Relaxed crystal structures

KGe3As3 (C2/m), relaxed in r2SCAN+rVV10:
{"group": "C2/m", "cell": {"a": 17.553, "b": 3.786, "c": 13.076, "beta": 121.9}, "sites": [["K", "4i", 0.9235, 0, 0.6318], ["Ge", "4i", 0.3259, 0, 0.9188], ["Ge", "4i", 0.1646, 0, 0.8406], ["Ge", "4i", 0.711, 0, 0.6209], ["As", "4i", 0.9118, 0, 0.047], ["As", "4i", 0.3179, 0, 0.7303], ["As", "4i", 0.6064, 0, 0.7007]]}

NaGeSi2As3 (C2/m), relaxed in r2SCAN+rVV10:
{"group": "C2/m", "cell": {"a": 16.549, "b": 3.677, "c": 12.68, "beta": 122.41}, "sites": [["Na", "4i", 0.9179, 0, 0.6378], ["Si", "4i", 0.3224, 0, 0.9128], ["Si", "4i", 0.1592, 0, 0.837], ["Ge", "4i", 0.699, 0, 0.6077], ["As", "4i", 0.9117, 0, 0.0419], ["As", "4i", 0.3161, 0, 0.7244], ["As", "4i", 0.593, 0, 0.6978]]}

KGeSi2As3 (C2/m), relaxed in r2SCAN+rVV10:
{"group": "C2/m", "cell": {"a": 17.827, "b": 3.718, "c": 12.887, "beta": 122.34}, "sites": [["K", "4i", 0.9261, 0, 0.6435], ["Si", "4i", 0.3177, 0, 0.9156], ["Si", "4i", 0.1659, 0, 0.8396], ["Ge", "4i", 0.7078, 0, 0.6183], ["As", "4i", 0.8998, 0, 0.041], ["As", "4i", 0.3145, 0, 0.7329], ["As", "4i", 0.6069, 0, 0.7038]]}

LiGeSi2As3 (C2/m), relaxed in r2SCAN+rVV10:
{"group": "C2/m", "cell": {"a": 22.396, "b": 3.679, "c": 7.889, "beta": 101.95}, "sites": [["Li", "4i", 0.9282, 0, 0.6706], ["Si", "4i", 0.3015, 0, 0.2358], ["Si", "4i", 0.3289, 0, 0.9677], ["Ge", "4i", 0.9509, 0, 0.2887], ["As", "4i", 0.7426, 0, 0.2998], ["As", "4i", 0.3985, 0, 0.417], ["As", "4i", 0.8953, 0, 0.9702]]}

LiGeSi2As3 (P63/m), relaxed in r2SCAN+rVV10:
{"group": "P6_3/m", "cell": {"a": 18.04, "c": 3.652}, "sites": [["Li", "6h", 0.2258, 0.2627, 0.75], ["Si", "6h", 0.3646, 0.2244, 0.75], ["Si", "6h", 0.5448, 0.3582, 0.25], ["Ge", "6h", 0.5258, 0.2154, 0.25], ["As", "6h", 0.2698, 0.1824, 0.25], ["As", "6h", 0.4697, 0.3742, 0.75], ["As", "6h", 0.4297, 0.1372, 0.75]]}

NaGeSi2As3 (P63/m), relaxed in r2SCAN+rVV10:
{"group": "P6_3/m", "cell": {"a": 19.137, "c": 3.673}, "sites": [["Na", "6h", 0.2541, 0.2901, 0.75], ["Si", "6h", 0.3797, 0.2272, 0.75], ["Si", "6h", 0.5504, 0.3551, 0.25], ["Ge", "6h", 0.5345, 0.221, 0.25], ["As", "6h", 0.2919, 0.1895, 0.25], ["As", "6h", 0.4792, 0.3683, 0.75], ["As", "6h", 0.4446, 0.1479, 0.75]]}

LiGeSi3As4 (P2/m), relaxed in r2SCAN+rVV10:
{"group": "P2/m", "cell": {"a": 14.25, "b": 3.681, "c": 7.9, "beta": 96.87}, "sites": [["Li", "2n", 0.3899, 0.5, 0.6908], ["Si", "2m", 0.1931, 0, 0.2909], ["Si", "2m", 0.2324, 0, 0.0163], ["Si", "2n", 0.9797, 0.5, 0.1395], ["Ge", "2n", 0.4229, 0.5, 0.2988], ["As", "2n", 0.1033, 0.5, 0.3711], ["As", "2m", 0.1124, 0, 0.7826], ["As", "2m", 0.344, 0, 0.4443], ["As", "2n", 0.3343, 0.5, 0.9955]]}

LiGeSi2As3 (Pnma), relaxed in r2SCAN+rVV10:
{"group": "Pnma", "cell": {"a": 7.511, "b": 3.699, "c": 22.817}, "sites": [["Li", "4c", 0.4701, 0.75, 0.1852], ["Si", "4c", 0.1582, 0.25, 0.0649], ["Si", "4c", 0.8488, 0.25, 0.068], ["Ge", "4c", 0.0295, 0.75, 0.201], ["As", "4c", 0.3099, 0.75, 1.0219], ["As", "4c", 0.2241, 0.25, 0.1647], ["As", "4c", 0.7713, 0.75, 0.1276]]}

NaGeSi2As3 (Pnma), relaxed in r2SCAN+rVV10:
{"group": "Pnma", "cell": {"a": 8.299, "b": 3.71, "c": 23.282}, "sites": [["Na", "4c", 0.5028, 0.75, 0.1788], ["Si", "4c", 0.1634, 0.25, 0.0597], ["Si", "4c", 0.8835, 0.25, 0.0677], ["Ge", "4c", 0.0626, 0.75, 0.1953], ["As", "4c", 0.2896, 0.75, 1.0133], ["As", "4c", 0.2324, 0.25, 0.1567], ["As", "4c", 0.8221, 0.75, 0.127]]}

LiGeSi3As4 (Pbam), relaxed in r2SCAN+rVV10:
{"group": "Pbam", "cell": {"a": 7.589, "b": 29.189, "c": 3.695}, "sites": [["Li", "4h", 0.4787, 0.199, 0.5], ["Si", "4g", 0.1626, 0.1059, 0], ["Si", "4g", 0.8586, 0.1088, 0], ["Si", "4h", 0.1544, 0.9985, 0.5], ["Ge", "4h", 0.0394, 0.2121, 0.5], ["As", "4h", 0.3038, 0.0704, 0.5], ["As", "4g", 0.705, 0.0381, 0], ["As", "4g", 0.2323, 0.1836, 0], ["As", "4h", 0.7807, 0.1552, 0.5]]}

LiGeSi3As4 (C2/m), relaxed in r2SCAN+rVV10:
{"group": "C2/m", "cell": {"a": 18.037, "b": 3.665, "c": 14.524, "beta": 121.31}, "sites": [["Li", "4i", 0.2006, 0, 0.5627], ["Ge", "4i", 0.0395, 0, 0.6006], ["Si", "4i", 0.9494, 0, 0.6768], ["Si", "4i", 0.7126, 0, 0.8494], ["Si", "4i", 0.6198, 0, 0.916], ["As", "4i", 0.6445, 0, 0.6588], ["As", "4i", 0.3091, 0, 0.8926], ["As", "4i", 0.0229, 0, 0.8681], ["As", "4i", 0.3572, 0, 0.6092]]}

LiGeSi3As4 (Cm), relaxed in r2SCAN+rVV10:
{"group": "Cm", "cell": {"a": 18.067, "b": 3.676, "c": 14.998, "beta": 118.45}, "sites": [["Li", "2a", 0.0857, 0, 0.8458], ["Li", "2a", 0.5985, 0, 0.6398], ["Ge", "2a", 0.3798, 0, 0.8613], ["Ge", "2a", 0.3183, 0, 0.6764], ["Si", "2a", 0.0216, 0, 0.0877], ["Si", "2a", 0.9217, 0, 0.144], ["Si", "2a", 0.5927, 0, 0.3088], ["Si", "2a", 0.278, 0, 0.9208], ["Si", "2a", 0.4068, 0, 0.5981], ["Si", "2a", 0.7295, 0, 0.4432], ["As", "2a", 0.3272, 0, 0.0997], ["As", "2a", 0.6145, 0, 0.1628], ["As", "2a", 0.0137, 0, 0.3226], ["As", "2a", 0.9797, 0, 0.9135], ["As", "2a", 0.6917, 0, 0.8418], ["As", "2a", -0.0035, 0, 0.6499], ["As", "2a", 0.7208, 0, 0.5977], ["As", "2a", 0.3044, 0, 0.4227]]}
